Relaxed surfaces of PrNiSn3 (Cmmm)

Miller indices refer to the conventional cell with roughly a = 4.5 Å, b = 24.0 Å, c = 4.5 Å. A slab's termination, or an adsorbate's site, needn't be the most stable one. Unless it was free, the lattice is the bulk crystal's, which may come from another functional.

A (131) slab with H added as an adsorbate (1 H, 6 Ni, 6 Pr and 18 Sn atoms), relaxed in RPBE with the first 16 atoms held:
31
Lattice="6.445 0 0 -1.5708 13.0403 0 0 0 22.6287" pbc="T T F"
Sn 1.94 8.103 6.805
Sn -0.064 12.215 6.77
Sn 3.334 12.22 6.783
Sn -0.246 6.25 6.906
Ni -0.004 3.802 7.062
Sn 1.712 2.011 7.348
Sn 4.67 2.056 7.338
Pr 3.084 5.025 7.26
Pr 4.953 9.288 7.313
Ni 1.628 10.462 7.581
Ni 3.198 2.538 9.571
Sn 4.992 6.951 9.618
Sn 0.127 11.034 9.73
Sn 3.198 11.043 9.693
Pr -0.061 3.825 9.859
Pr 1.685 8.02 10.269
Sn 4.929 0.826 10.352
Sn 1.565 0.777 10.52
Sn 3.092 4.902 10.493
Ni 4.858 9.3 10.605
Ni -0.044 1.399 12.538
Sn -0.069 10.035 12.697
Pr 3.162 2.601 12.824
Pr 5.022 6.851 12.91
Sn 3.35 9.72 12.852
Sn 1.907 5.648 13.201
Sn 3.091 12.631 13.182
Sn -0.269 3.771 13.329
Ni 1.416 8.1 13.275
Sn 0.047 12.809 13.654
H 0.222 7.901 14.255

A (131) slab with H added as an adsorbate (1 H, 6 Ni, 6 Pr and 18 Sn atoms), relaxed in RPBE with the first 16 atoms held:
31
Lattice="6.445 0 0 -1.5708 13.0403 0 0 0 22.6287" pbc="T T F"
Sn 1.94 8.103 6.805
Sn -0.064 12.215 6.77
Sn 3.334 12.22 6.783
Sn -0.246 6.25 6.906
Ni -0.004 3.802 7.062
Sn 1.712 2.011 7.348
Sn 4.67 2.056 7.338
Pr 3.084 5.025 7.26
Pr 4.953 9.288 7.313
Ni 1.628 10.462 7.581
Ni 3.198 2.538 9.571
Sn 4.992 6.951 9.618
Sn 0.127 11.034 9.73
Sn 3.198 11.043 9.693
Pr -0.061 3.825 9.859
Pr 1.685 8.02 10.269
Sn 1.419 0.841 10.292
Sn 4.855 0.786 10.541
Sn 3.074 4.898 10.5
Ni 4.871 9.303 10.559
Ni 0.066 1.382 12.723
Pr 3.04 2.521 12.778
Sn -0.132 9.723 12.828
Sn 3.366 9.854 12.769
Pr 4.897 6.84 12.87
Ni 1.682 8.026 13.056
Sn 0.24 12.545 13.065
Sn 1.804 5.574 13.212
Sn 5.983 3.805 13.304
Sn 3.212 12.694 13.575
H 0.834 2.125 13.856

A (131) slab with H added as an adsorbate (1 H, 6 Ni, 6 Pr and 18 Sn atoms), relaxed in RPBE with the first 16 atoms held:
31
Lattice="6.445 0 0 -1.5708 13.0403 0 0 0 22.6287" pbc="T T F"
Sn 1.94 8.103 6.805
Sn -0.064 12.215 6.77
Sn 3.334 12.22 6.783
Sn -0.246 6.25 6.906
Ni -0.004 3.802 7.062
Sn 1.712 2.011 7.348
Sn 4.67 2.056 7.338
Pr 3.084 5.025 7.26
Pr 4.953 9.288 7.313
Ni 1.628 10.462 7.581
Ni 3.198 2.538 9.571
Sn 4.992 6.951 9.618
Sn 0.127 11.034 9.73
Sn 3.198 11.043 9.693
Pr -0.061 3.825 9.859
Pr 1.685 8.02 10.269
Sn 1.466 0.827 10.341
Sn 4.87 0.8 10.447
Sn 3.077 4.894 10.506
Ni 4.874 9.312 10.553
Ni 0.068 1.328 12.541
Pr 3.115 2.551 12.793
Sn 3.424 9.778 12.793
Sn -0.056 9.869 12.76
Pr 5.009 6.817 12.861
Ni 1.638 8.04 13.055
Sn 1.88 5.583 13.219
Sn -0.299 3.691 13.301
Sn 3.168 12.666 13.326
Sn 0.081 12.64 13.656
H -0.006 12.456 15.412

A (131) slab with CH3 added as an adsorbate (1 C, 3 H, 6 Ni, 6 Pr and 18 Sn atoms), relaxed in RPBE with the first 16 atoms held:
34
Lattice="6.445 0 0 -1.5708 13.0403 0 0 0 22.6287" pbc="T T F"
Sn 1.94 8.103 6.805
Sn -0.064 12.215 6.77
Sn 3.334 12.22 6.783
Sn -0.246 6.25 6.906
Ni -0.004 3.802 7.062
Sn 1.712 2.011 7.348
Sn 4.67 2.056 7.338
Pr 3.084 5.025 7.26
Pr 4.953 9.288 7.313
Ni 1.628 10.462 7.581
Ni 3.198 2.538 9.571
Sn 4.992 6.951 9.618
Sn 0.127 11.034 9.73
Sn 3.198 11.043 9.693
Pr -0.061 3.825 9.859
Pr 1.685 8.02 10.269
Sn 1.48 0.822 10.368
Sn 4.885 0.806 10.44
Sn 3.077 4.891 10.506
Ni 4.868 9.312 10.559
Ni 0.079 1.315 12.563
Pr 3.122 2.547 12.791
Sn 3.427 9.762 12.805
Sn -0.052 9.873 12.752
Pr 5.023 6.811 12.856
Ni 1.623 8.031 13.055
Sn 1.891 5.579 13.222
Sn -0.286 3.686 13.304
Sn 3.147 12.657 13.283
Sn 0.064 12.634 13.711
C -0.032 12.426 15.934
H -0.985 11.948 16.196
H 0.802 11.804 16.281
H 1.594 0.382 16.394

A (131) slab with CH3 added as an adsorbate (1 C, 3 H, 6 Ni, 6 Pr and 18 Sn atoms), relaxed in RPBE with the first 16 atoms held:
34
Lattice="6.445 0 0 -1.5708 13.0403 0 0 0 22.6287" pbc="T T F"
Sn 1.94 8.103 6.805
Sn -0.064 12.215 6.77
Sn 3.334 12.22 6.783
Sn -0.246 6.25 6.906
Ni -0.004 3.802 7.062
Sn 1.712 2.011 7.348
Sn 4.67 2.056 7.338
Pr 3.084 5.025 7.26
Pr 4.953 9.288 7.313
Ni 1.628 10.462 7.581
Ni 3.198 2.538 9.571
Sn 4.992 6.951 9.618
Sn 0.127 11.034 9.73
Sn 3.198 11.043 9.693
Pr -0.061 3.825 9.859
Pr 1.685 8.02 10.269
Sn 4.932 0.827 10.35
Sn 1.567 0.783 10.517
Sn 3.098 4.9 10.478
Ni 4.831 9.293 10.627
Ni -0.037 1.394 12.534
Sn -0.047 10.058 12.644
Pr 3.194 2.6 12.821
Sn 3.294 9.675 12.871
Pr 5.104 6.879 12.982
Sn 1.956 5.676 13.11
Sn 3.105 12.616 13.175
Sn -0.215 3.769 13.318
Ni 1.296 8.095 13.467
Sn 0.067 12.815 13.639
C 0.156 7.777 15.136
H -0.789 8.333 15.298
H 0.012 6.734 15.483
H 0.877 8.231 15.834

A (131) slab (6 Ni, 6 Pr and 18 Sn atoms), relaxed in RPBE with the first 16 atoms held:
30
Lattice="6.445 0 0 -1.5708 13.0403 0 0 0 22.6287" pbc="T T F"
Sn 1.94 8.103 6.805
Sn -0.064 12.215 6.77
Sn 3.334 12.22 6.783
Sn -0.246 6.25 6.906
Ni -0.004 3.802 7.062
Sn 1.712 2.011 7.348
Sn 4.67 2.056 7.338
Pr 3.084 5.025 7.26
Pr 4.953 9.288 7.313
Ni 1.628 10.462 7.581
Ni 3.198 2.538 9.571
Sn 4.992 6.951 9.618
Sn 0.127 11.034 9.73
Sn 3.198 11.043 9.693
Pr -0.061 3.825 9.859
Pr 1.685 8.02 10.269
Sn 1.505 0.811 10.405
Sn 4.886 0.807 10.408
Sn 3.081 4.893 10.509
Ni 4.868 9.306 10.551
Ni -0.018 1.379 12.556
Pr 3.125 2.555 12.814
Sn -0.087 9.839 12.775
Sn 3.411 9.769 12.801
Pr 4.986 6.824 12.871
Ni 1.621 8.043 13.072
Sn 1.868 5.594 13.211
Sn -0.317 3.746 13.316
Sn 3.153 12.65 13.294
Sn 0.115 12.675 13.361
